Relaxed point defects in Mg2CdSe3 (Cc)

Each is one defect in a periodic cell, named by the atoms that it adds and removes. Nearby atoms may have rearranged, and its site needn't be the most stable one. Unless it was free, the lattice is the bulk crystal's, which may come from another functional.

Sb in place of one Mg atom (Cd8Mg15SbSe24, charge -1), loosely relaxed in r2SCAN+rVV10:
48
Lattice="6.1136 -6.3454 -6.9047 6.1136 6.3454 -6.9047 8.5395 -6.3454 6.9172" pbc="T T T"
Mg 10.961 -1.088 -10.41
Mg 14.632 -3.169 -10.346
Se 9.779 -3.16 -9.48
Se 13.384 -1.097 -9.517
Se 9.798 1.006 -9.432
Sb 6.492 -4.527 -7.114
Cd 6.473 -1.606 -7.142
Mg 13.392 -5.303 -6.906
Mg 16.957 -3.177 -6.921
Mg 9.885 -3.046 -6.92
Cd 13.432 -0.997 -6.87
Mg 9.749 1.122 -6.897
Se 15.811 -5.29 -6.137
Se 12.171 1.19 -6.118
Se 12.275 -3.198 -6.001
Se 8.471 3.125 -5.994
Se 8.93 -5.145 -5.879
Se 8.767 -0.984 -5.928
Cd 4.896 1.039 -3.596
Mg 12.201 -7.379 -3.464
Cd 15.881 -5.164 -3.498
Cd 12.094 1.066 -3.475
Mg 12.223 -3.179 -3.446
Mg 8.547 -1.027 -3.403
Cd 8.561 -5.251 -3.264
Mg 4.81 -3.189 -3.299
Se 14.643 -7.386 -2.798
Se 10.929 -9.421 -2.574
Se 3.6 -1.06 -2.559
Se 10.961 -1.129 -2.595
Se 7.359 1.071 -2.553
Se 11.092 -5.286 -2.507
Se 7.262 -3.069 -2.536
Se 14.608 -3.076 -2.524
Mg 7.412 -3.139 0.026
Mg 11.159 -5.367 0.056
Mg 14.562 -3.231 0.07
Cd 3.646 -1.097 0.064
Cd 11.075 -1.121 0.082
Se 13.605 -5.495 0.718
Se 9.816 -3.315 0.83
Se 9.798 -7.38 0.888
Se 6.171 -1.079 0.89
Se 13.493 -1.129 0.926
Se 13.047 -9.349 1.146
Mg 9.753 -7.42 3.445
Mg 9.817 -3.116 3.387
Se 8.561 -5.238 3.999

Sb in place of one Mg atom (Cd8Mg15SbSe24, atomic moments summing to 0.5 μB), loosely relaxed in r2SCAN+rVV10:
48
Lattice="6.1136 -6.3454 -6.9047 6.1136 6.3454 -6.9047 8.5395 -6.3454 6.9172" pbc="T T T"
Mg 11.014 -1.068 -10.36
Se 13.425 -1.075 -9.507
Se 9.805 -3.133 -9.446
Se 9.625 0.865 -9.366
Mg 16.982 -3.126 -6.996
Mg 13.41 -5.295 -6.91
Mg 9.789 -3.143 -6.893
Cd 13.417 -1.062 -6.857
Mg 9.738 1.075 -6.809
Se 8.538 -5.213 -6.073
Se 15.838 -5.222 -6.11
Se 12.18 1.139 -6.074
Se 12.183 -3.238 -5.997
Se 8.593 -1.061 -5.978
Se 8.487 3.14 -6.015
Sb 5.327 -3.846 -3.752
Mg 12.207 -7.415 -3.453
Cd 15.716 -5.233 -3.48
Mg 8.5 3.185 -3.467
Mg 15.956 -9.542 -3.404
Cd 8.656 -5.297 -3.425
Mg 12.218 -3.166 -3.444
Mg 8.61 -0.95 -3.428
Cd 4.836 0.969 -3.389
Cd 12.282 1.108 -3.415
Se 14.633 -7.487 -2.665
Se 3.709 -1.273 -2.669
Se 10.912 -9.451 -2.634
Se 11.023 -1.069 -2.624
Se 7.363 1.087 -2.556
Se 11.138 -5.297 -2.531
Se 14.604 -3.053 -2.544
Se 7.649 -3.062 -2.383
Cd 3.635 -1.058 -0.061
Mg 14.676 -11.665 -0.036
Cd 14.671 -7.301 -0.031
Mg 10.991 -5.29 0.016
Mg 14.635 -3.137 0.016
Cd 10.979 -1.08 0.02
Mg 7.363 -3.123 0.143
Se 13.342 -9.547 0.503
Se 9.808 -7.381 0.893
Se 13.397 -5.197 0.865
Se 6.126 -1.031 0.902
Se 13.475 -1.03 0.904
Se 9.779 -3.24 0.951
Mg 9.847 -7.418 3.457
Se 8.672 -5.316 4.318

Sb in place of one Mg atom (Cd16Mg31SbSe48, charge +3), loosely relaxed in r2SCAN+rVV10:
96
Lattice="-14.6531 0 -0.0125 -7.3265 12.6908 -0.0062 4.9006 0 -13.8157" pbc="T T T"
Se -7.327 1.076 -12.99
Se -0.034 1.116 -12.972
Se -10.953 3.111 -12.97
Se -11.018 7.459 -12.99
Se -3.66 7.484 -12.996
Se -3.596 11.673 -12.979
Se -3.704 3.1 -12.935
Se -7.228 5.309 -12.913
Se 0.083 5.262 -12.922
Se -14.656 9.418 -12.923
Se -7.337 9.436 -12.924
Se -10.91 11.646 -12.929
Mg -3.645 3.179 -10.367
Mg -0.003 5.28 -10.356
Mg -14.603 9.461 -10.353
Mg -7.309 9.509 -10.354
Mg -10.989 11.616 -10.362
Cd -0.028 1.079 -10.31
Mg -7.293 5.336 -10.345
Cd -10.953 7.419 -10.331
Cd -3.62 7.418 -10.34
Mg -10.945 3.13 -10.226
Mg -3.636 11.662 -10.233
Cd -7.316 1.07 -10.138
Se -12.218 5.211 -9.595
Se -4.884 5.244 -9.556
Se -15.867 11.541 -9.565
Se -8.57 11.57 -9.556
Se -4.792 1.057 -9.493
Se 2.489 1.054 -9.467
Se -1.254 3.246 -9.469
Se -8.54 3.273 -9.478
Se -8.466 7.412 -9.475
Se -1.134 7.387 -9.474
Se -12.221 9.573 -9.483
Se -4.893 9.597 -9.513
Mg -12.202 1.051 -6.903
Mg -4.882 1.053 -6.915
Mg -8.514 3.207 -6.895
Mg -1.216 3.217 -6.911
Cd -12.194 5.261 -6.926
Cd -4.873 5.279 -6.909
Mg -15.879 7.396 -6.931
Mg -8.549 7.39 -6.919
Mg -12.199 9.526 -6.924
Mg -4.869 9.544 -6.929
Cd -15.851 11.592 -6.889
Cd -8.547 11.566 -6.915
Se -9.771 1.116 -6.145
Se -2.431 1.105 -6.121
Se -13.451 7.444 -6.138
Se -6.123 7.474 -6.128
Se -13.469 3.088 -6.028
Se -6.115 3.106 -6.035
Se -9.708 5.286 -6.035
Se -2.381 5.301 -6.028
Se -17.129 9.446 -6.05
Se -9.805 9.428 -6.034
Se -13.354 11.634 -6.044
Se -6.052 11.651 -6.021
Cd -9.698 1.092 -3.515
Cd -2.679 1.085 -3.532
Mg -6.128 3.174 -3.486
Mg -13.349 3.29 -3.51
Mg -9.769 5.31 -3.487
Mg -2.474 5.342 -3.494
Cd -6.089 7.395 -3.5
Cd -13.416 7.46 -3.508
Mg -9.765 9.447 -3.497
Mg -17.074 9.486 -3.5
Mg -6.047 11.514 -3.498
Mg -13.472 11.62 -3.497
Se -14.698 5.255 -2.696
Se -11.021 11.532 -2.687
Se -18.311 11.605 -2.701
Se -7.236 1.055 -2.575
Se 0.003 1.066 -2.558
Se -10.998 3.225 -2.599
Se -3.709 3.284 -2.588
Se -7.36 5.241 -2.646
Se -10.943 7.384 -2.571
Se -3.615 7.423 -2.565
Se -14.693 9.58 -2.569
Se -7.369 9.569 -2.598
Mg -3.784 3.162 -0.071
Mg -10.942 3.306 -0.08
Cd -14.52 5.476 -0.116
Mg -7.225 9.422 -0.09
Cd -18.211 11.415 -0.111
Cd -11.204 11.621 -0.095
Sb -14.617 1.06 -0.028
Mg -7.357 1.064 -0.031
Cd -7.328 5.273 -0.01
Mg -18.326 7.357 -0.035
Mg -10.968 7.412 -0.027
Mg -14.651 9.528 -0.016

Sb in place of one Mg atom (Cd16Mg31SbSe48, charge +1), relaxed in r2SCAN+rVV10:
96
Lattice="-14.6531 0 -0.0125 -7.3265 12.6908 -0.0062 4.9006 0 -13.8157" pbc="T T T"
Se 0.005 1.119 -13.007
Se -3.673 7.439 -13.005
Se -11.006 7.489 -13.01
Se -7.178 1.102 -12.938
Se -3.658 3.106 -12.932
Se -11.063 3.266 -12.87
Se -7.242 5.288 -12.921
Se 0.076 5.307 -12.928
Se -14.668 9.446 -12.93
Se -7.343 9.425 -12.937
Se -3.666 11.486 -12.865
Se -10.879 11.637 -12.93
Cd 0.013 1.081 -10.352
Mg -3.63 3.165 -10.369
Mg -7.31 5.306 -10.357
Mg 0.009 5.304 -10.369
Cd -10.955 7.443 -10.361
Cd -3.629 7.406 -10.357
Mg -14.621 9.493 -10.362
Mg -7.3 9.494 -10.374
Mg -10.972 11.632 -10.37
Mg -10.975 3.179 -10.274
Mg -3.663 11.62 -10.273
Cd -7.293 1.079 -10.233
Se -4.892 5.225 -9.554
Se -12.224 5.265 -9.56
Se -15.882 11.569 -9.554
Se -8.546 11.572 -9.577
Se -4.779 1.058 -9.473
Se 2.518 1.057 -9.474
Se -8.561 3.253 -9.464
Se -1.228 3.251 -9.491
Se -8.466 7.403 -9.476
Se -1.14 7.403 -9.469
Se -12.225 9.595 -9.482
Se -4.903 9.556 -9.476
Mg -12.202 1.051 -6.92
Mg -4.885 1.051 -6.917
Mg -8.528 3.199 -6.89
Mg -1.195 3.208 -6.932
Cd -12.182 5.305 -6.918
Cd -4.864 5.262 -6.907
Mg -15.868 7.396 -6.924
Mg -8.541 7.397 -6.917
Mg -12.188 9.542 -6.921
Mg -4.856 9.503 -6.921
Cd -15.859 11.605 -6.89
Cd -8.523 11.593 -6.931
Se -2.447 1.113 -6.161
Se -9.782 1.114 -6.104
Se -13.438 3.125 -6.079
Se -6.12 7.448 -6.1
Se -13.448 7.475 -6.106
Se -6.018 11.616 -6.07
Se -6.122 3.101 -6.025
Se -9.696 5.297 -6.019
Se -2.367 5.29 -6.023
Se -17.116 9.443 -6.031
Se -9.787 9.449 -6.032
Se -13.358 11.639 -6.031
Cd -9.745 1.081 -3.461
Cd -2.512 1.084 -3.539
Mg -13.373 3.226 -3.542
Mg -6.097 3.157 -3.469
Mg -9.764 5.301 -3.465
Mg -2.446 5.306 -3.473
Cd -13.414 7.438 -3.469
Cd -6.088 7.412 -3.462
Mg -17.074 9.495 -3.474
Mg -9.75 9.488 -3.477
Mg -13.44 11.638 -3.478
Mg -6.067 11.567 -3.533
Se 0.078 1.056 -2.806
Se -14.672 5.232 -2.666
Se -7.343 5.23 -2.651
Se -18.331 11.582 -2.66
Se -10.999 11.575 -2.671
Se -7.253 1.056 -2.57
Se -11.014 3.239 -2.573
Se -3.681 3.244 -2.578
Se -10.923 7.4 -2.572
Se -3.596 7.405 -2.566
Se -14.677 9.59 -2.578
Se -7.35 9.588 -2.574
Sb -14.648 1.052 -0.039
Mg -7.327 1.056 -0.018
Mg -10.928 3.248 -0.028
Mg -3.719 3.21 -0.03
Cd -7.311 5.269 -0.012
Cd -14.601 5.37 -0.042
Mg -18.32 7.396 -0.027
Mg -10.986 7.392 -0.021
Mg -14.634 9.537 -0.024
Mg -7.288 9.455 -0.032
Cd -18.242 11.527 -0.033
Cd -11.074 11.598 -0.043

Sb in place of one Mg atom (Cd16Mg31SbSe48, charge +2, atomic moments summing to 0.7 μB), relaxed in r2SCAN+rVV10:
96
Lattice="-14.6531 0 -0.0125 -7.3265 12.6908 -0.0062 4.9006 0 -13.8157" pbc="T T T"
Sb -9.734 1.055 -13.823
Se -7.239 1.09 -12.963
Se -0.009 1.12 -12.984
Se -11.011 7.475 -12.993
Se -3.665 7.459 -12.993
Se -3.678 3.099 -12.926
Se -11.014 3.207 -12.913
Se -7.231 5.296 -12.913
Se 0.08 5.285 -12.916
Se -14.66 9.433 -12.925
Se -7.341 9.428 -12.922
Se -10.892 11.644 -12.924
Se -3.638 11.558 -12.913
Mg -3.634 3.17 -10.362
Mg 0.001 5.293 -10.354
Mg -14.611 9.476 -10.355
Mg -7.307 9.498 -10.354
Mg -10.978 11.626 -10.361
Cd -0.002 1.079 -10.326
Mg -10.96 3.157 -10.253
Mg -7.3 5.319 -10.347
Cd -10.957 7.431 -10.338
Cd -3.627 7.411 -10.341
Mg -3.65 11.638 -10.255
Cd -7.302 1.073 -10.194
Se -12.223 5.234 -9.57
Se -4.886 5.23 -9.551
Se -15.875 11.555 -9.559
Se -8.556 11.572 -9.559
Se -4.785 1.058 -9.476
Se 2.509 1.056 -9.468
Se -1.239 3.245 -9.471
Se -8.551 3.26 -9.471
Se -8.468 7.404 -9.47
Se -1.139 7.397 -9.467
Se -12.222 9.587 -9.478
Se -4.9 9.578 -9.486
Mg -12.2 1.05 -6.908
Mg -4.885 1.051 -6.908
Mg -8.521 3.201 -6.891
Mg -1.205 3.208 -6.913
Cd -12.19 5.277 -6.91
Cd -4.867 5.268 -6.904
Mg -15.872 7.395 -6.923
Mg -8.545 7.393 -6.912
Mg -12.192 9.534 -6.919
Mg -4.863 9.526 -6.915
Cd -15.855 11.6 -6.886
Cd -8.535 11.586 -6.916
Se -9.776 1.115 -6.118
Se -2.44 1.11 -6.123
Se -13.448 7.459 -6.119
Se -6.121 7.459 -6.11
Se -13.455 3.099 -6.038
Se -6.119 3.104 -6.026
Se -9.702 5.29 -6.025
Se -2.372 5.292 -6.023
Se -17.12 9.446 -6.038
Se -9.793 9.442 -6.03
Se -13.357 11.634 -6.033
Se -6.036 11.638 -6.032
Cd -9.725 1.085 -3.483
Cd -2.592 1.081 -3.512
Mg -6.113 3.164 -3.473
Mg -13.362 3.255 -3.51
Mg -9.762 5.307 -3.474
Mg -2.456 5.32 -3.48
Cd -6.085 7.402 -3.479
Cd -13.41 7.452 -3.487
Mg -17.072 9.485 -3.485
Mg -9.755 9.47 -3.484
Mg -6.058 11.544 -3.501
Mg -13.457 11.632 -3.484
Se 0.041 1.062 -2.662
Se -14.682 5.246 -2.676
Se -11.013 11.55 -2.667
Se -18.32 11.59 -2.676
Se -7.248 1.056 -2.57
Se -11.004 3.232 -2.581
Se -3.695 3.264 -2.574
Se -7.349 5.235 -2.642
Se -10.93 7.394 -2.57
Se -3.605 7.409 -2.564
Se -14.683 9.585 -2.572
Se -7.357 9.578 -2.58
Cd -14.56 5.42 -0.071
Mg -7.256 9.436 -0.055
Cd -18.226 11.478 -0.066
Cd -11.131 11.605 -0.053
Mg -7.336 1.06 -0.022
Mg -3.746 3.191 -0.041
Mg -10.931 3.275 -0.049
Cd -7.319 5.267 -0.006
Mg -18.321 7.376 -0.03
Mg -10.974 7.401 -0.023
Mg -14.642 9.534 -0.018

Sb in place of one Mg atom (Cd8Mg15SbSe24, charge +3), relaxed in HSE06:
48
Lattice="6.1136 -6.3454 -6.9047 6.1136 6.3454 -6.9047 8.5395 -6.3454 6.9172" pbc="T T T"
Mg 11.035 -1.01 -10.231
Se 9.785 -3.109 -9.525
Se 13.437 -1.146 -9.516
Se 9.818 1.054 -9.448
Mg 9.818 -3.042 -6.991
Cd 6.239 -0.88 -6.976
Mg 6.233 3.083 -6.982
Sb 6.142 -5.294 -6.892
Mg 13.434 -5.289 -6.918
Mg 16.992 -3.166 -6.941
Cd 13.441 -1.137 -6.858
Mg 9.845 1.037 -6.88
Se 8.517 -5.267 -6.086
Se 12.267 1.096 -6.064
Se 15.853 -5.224 -6.046
Se 12.143 -3.281 -6.027
Se 8.637 -1.048 -5.997
Se 8.553 3.071 -6.002
Mg 12.185 -7.376 -3.479
Mg 12.212 -3.218 -3.482
Cd 11.981 1.079 -3.476
Mg 15.95 -9.407 -3.447
Cd 15.864 -5.266 -3.414
Mg 8.561 -1.046 -3.442
Cd 4.984 1.084 -3.436
Mg 8.577 3.147 -3.442
Mg 4.933 -3.234 -3.319
Cd 8.52 -5.271 -3.221
Se 3.685 -1.106 -2.705
Se 14.6 -7.448 -2.639
Se 11.039 -5.289 -2.578
Se 14.602 -3.106 -2.569
Se 10.981 -1.158 -2.626
Se 7.437 1.054 -2.554
Se 10.97 -9.411 -2.55
Se 7.315 -3.077 -2.529
Cd 3.751 -1.265 -0.094
Mg 10.988 -5.306 -0.029
Mg 7.343 -3.136 0.042
Cd 10.779 -1.079 -0.038
Se 13.395 -5.195 0.838
Se 13.469 -9.591 0.868
Se 9.841 -7.391 0.919
Se 9.75 -3.28 0.936
Se 6.151 -1.032 0.883
Se 13.506 -1.024 0.86
Mg 9.823 -7.518 3.446
Se 8.559 -5.287 4.411

Sb in place of one Mg atom (Cd8Mg15SbSe24, charge +2, atomic moments summing to 0.7 μB), loosely relaxed in HSE06:
48
Lattice="6.1136 -6.3454 -6.9047 6.1136 6.3454 -6.9047 8.5395 -6.3454 6.9172" pbc="T T T"
Mg 11.014 -1.039 -10.258
Se 9.761 -3.118 -9.484
Se 13.431 -1.133 -9.529
Se 9.826 1.053 -9.462
Mg 6.192 3.116 -6.952
Sb 6.128 -5.291 -6.901
Mg 13.445 -5.294 -6.913
Mg 17.03 -3.157 -6.934
Mg 9.825 -3.083 -6.944
Cd 13.441 -1.112 -6.873
Cd 6.197 -0.951 -6.95
Mg 9.809 1.041 -6.897
Se 8.597 -5.256 -6.05
Se 15.866 -5.226 -6.064
Se 12.23 1.102 -6.089
Se 12.179 -3.268 -6.014
Se 8.63 -1.054 -6.005
Se 8.542 3.084 -6.009
Mg 15.932 -9.452 -3.463
Mg 12.203 -7.387 -3.466
Mg 12.223 -3.208 -3.463
Cd 12.066 1.077 -3.477
Cd 15.87 -5.263 -3.424
Mg 8.556 -1.049 -3.448
Cd 4.952 1.083 -3.433
Mg 8.571 3.149 -3.447
Cd 8.543 -5.271 -3.285
Mg 4.912 -3.204 -3.346
Se 3.663 -1.097 -2.661
Se 10.969 -9.428 -2.559
Se 14.623 -7.455 -2.636
Se 11.058 -5.293 -2.562
Se 14.617 -3.099 -2.56
Se 10.979 -1.14 -2.633
Se 7.422 1.053 -2.557
Se 7.309 -3.089 -2.545
Mg 10.999 -5.304 -0.012
Mg 7.342 -3.151 0.023
Cd 3.734 -1.199 -0.041
Cd 10.854 -1.082 -0.023
Se 13.408 -5.212 0.84
Se 13.399 -9.516 0.92
Se 9.835 -7.393 0.9
Se 9.746 -3.271 0.909
Se 13.455 -1.104 0.915
Se 6.175 -1.046 0.891
Mg 9.806 -7.478 3.434
Se 8.578 -5.289 4.292

Sb in place of one Mg atom (Cd8Mg15SbSe24, charge +1), relaxed in HSE06:
48
Lattice="6.1136 -6.3454 -6.9047 6.1136 6.3454 -6.9047 8.5395 -6.3454 6.9172" pbc="T T T"
Mg 10.997 -1.056 -10.278
Se 9.745 -3.121 -9.459
Se 13.429 -1.127 -9.55
Se 9.814 1.051 -9.481
Mg 17.052 -3.166 -6.956
Mg 13.441 -5.297 -6.917
Mg 9.836 -3.111 -6.912
Cd 13.446 -1.09 -6.898
Cd 6.149 -1.025 -6.929
Mg 9.757 1.043 -6.927
Mg 6.149 3.148 -6.932
Se 12.187 1.112 -6.168
Se 15.859 -5.229 -6.083
Se 8.683 -5.244 -5.997
Se 12.211 -3.248 -6.015
Se 8.615 -1.062 -6.019
Se 8.524 3.094 -6.019
Mg 12.219 -7.398 -3.462
Mg 12.233 -3.194 -3.46
Mg 8.555 -1.044 -3.463
Cd 12.135 1.08 -3.547
Mg 8.564 3.147 -3.459
Cd 15.855 -5.266 -3.437
Mg 4.892 -3.186 -3.358
Cd 4.917 1.079 -3.435
Cd 8.574 -5.268 -3.306
Se 10.983 -1.114 -2.668
Se 10.971 -9.453 -2.593
Se 14.639 -7.473 -2.638
Se 11.091 -5.294 -2.552
Se 7.307 -3.089 -2.567
Se 14.629 -3.091 -2.56
Se 3.643 -1.094 -2.626
Se 7.404 1.052 -2.564
Sb 14.684 -11.627 -0.038
Mg 11.019 -5.302 -0.004
Mg 7.35 -3.156 -0.005
Cd 3.726 -1.152 0.004
Cd 10.911 -1.066 -0.045
Se 9.84 -7.406 0.846
Se 13.425 -5.229 0.838
Se 9.757 -3.25 0.848
Se 6.197 -1.061 0.892
Se 13.421 -1.134 0.95
Se 13.332 -9.491 0.965
Mg 9.802 -7.459 3.383
Mg 9.815 -3.137 3.386
Se 8.594 -5.295 4.091

Sb in place of one Mg atom (Cd8Mg15SbSe24, atomic moments summing to 0.5 μB), relaxed in HSE06:
48
Lattice="6.1136 -6.3454 -6.9047 6.1136 6.3454 -6.9047 8.5395 -6.3454 6.9172" pbc="T T T"
Mg 14.655 -3.162 -10.346
Mg 10.95 -1.028 -10.254
Se 13.4 -1.09 -9.536
Se 9.797 1.102 -9.47
Se 9.724 -3.114 -9.429
Sb 6.502 -5.929 -7.195
Mg 13.43 -5.261 -6.909
Mg 9.836 -3.057 -6.883
Cd 13.494 -1.054 -6.88
Mg 9.721 1.08 -6.924
Mg 6.124 3.185 -6.91
Se 12.156 1.118 -6.163
Se 15.838 -5.173 -6.081
Se 8.83 -5.21 -5.955
Se 12.226 -3.199 -6.003
Se 8.586 -1.02 -6.017
Se 8.52 3.139 -6.001
Mg 15.909 -9.433 -3.512
Mg 12.223 -7.377 -3.45
Mg 4.88 -3.18 -3.527
Mg 8.525 -1.026 -3.466
Cd 4.886 1.096 -3.454
Cd 12.086 1.125 -3.53
Cd 15.841 -5.24 -3.433
Mg 12.22 -3.168 -3.447
Cd 8.561 -5.23 -3.309
Se 10.95 -1.091 -2.658
Se 10.942 -9.408 -2.568
Se 14.632 -7.435 -2.611
Se 7.268 -3.065 -2.57
Se 14.612 -3.059 -2.554
Se 3.656 -1.103 -2.639
Se 7.38 1.081 -2.558
Se 11.086 -5.27 -2.533
Mg 11.082 -9.509 0
Mg 11.047 -5.292 0.022
Mg 7.33 -3.164 -0.013
Cd 3.763 -1.123 0
Cd 10.842 -1.04 -0.025
Cd 14.604 -7.531 0.054
Se 9.881 -7.413 0.85
Se 13.46 -5.262 0.826
Se 9.729 -3.261 0.848
Se 13.448 -9.722 0.867
Se 6.238 -1.053 0.903
Se 13.271 -1.256 1.031
Mg 9.793 -7.412 3.402
Se 8.56 -5.243 3.986

Sb in place of one Mg atom (Cd8Mg15SbSe24, charge -1), relaxed in HSE06:
48
Lattice="6.1136 -6.3454 -6.9047 6.1136 6.3454 -6.9047 8.5395 -6.3454 6.9172" pbc="T T T"
Mg 10.962 -1.094 -10.41
Mg 14.634 -3.171 -10.344
Se 9.777 -3.16 -9.47
Se 13.386 -1.098 -9.519
Se 9.801 1.007 -9.436
Sb 6.476 -4.537 -7.118
Cd 6.455 -1.595 -7.135
Mg 13.402 -5.301 -6.906
Mg 16.965 -3.168 -6.916
Mg 9.877 -3.058 -6.914
Cd 13.433 -1.002 -6.871
Mg 9.748 1.118 -6.899
Se 15.823 -5.286 -6.134
Se 12.169 1.184 -6.117
Se 12.269 -3.202 -6
Se 8.469 3.123 -5.993
Se 8.88 -5.145 -5.904
Se 8.752 -0.992 -5.937
Cd 4.893 1.045 -3.59
Mg 12.205 -7.379 -3.462
Cd 15.881 -5.173 -3.495
Cd 12.114 1.074 -3.472
Mg 12.23 -3.18 -3.443
Mg 8.549 -1.028 -3.406
Cd 8.559 -5.25 -3.282
Mg 4.812 -3.187 -3.303
Se 14.649 -7.397 -2.789
Se 10.934 -9.422 -2.571
Se 3.604 -1.06 -2.56
Se 10.967 -1.122 -2.605
Se 7.359 1.069 -2.555
Se 11.09 -5.284 -2.512
Se 7.265 -3.07 -2.538
Se 14.616 -3.078 -2.519
Mg 7.4 -3.138 0.025
Mg 11.156 -5.353 0.053
Mg 14.557 -3.229 0.077
Cd 3.645 -1.095 0.065
Cd 11.082 -1.118 0.069
Se 13.598 -5.494 0.726
Se 9.805 -3.306 0.826
Se 9.803 -7.371 0.889
Se 6.171 -1.073 0.891
Se 13.496 -1.134 0.933
Se 13.066 -9.359 1.138
Mg 9.757 -7.417 3.447
Mg 9.823 -3.122 3.384
Se 8.576 -5.234 4.025
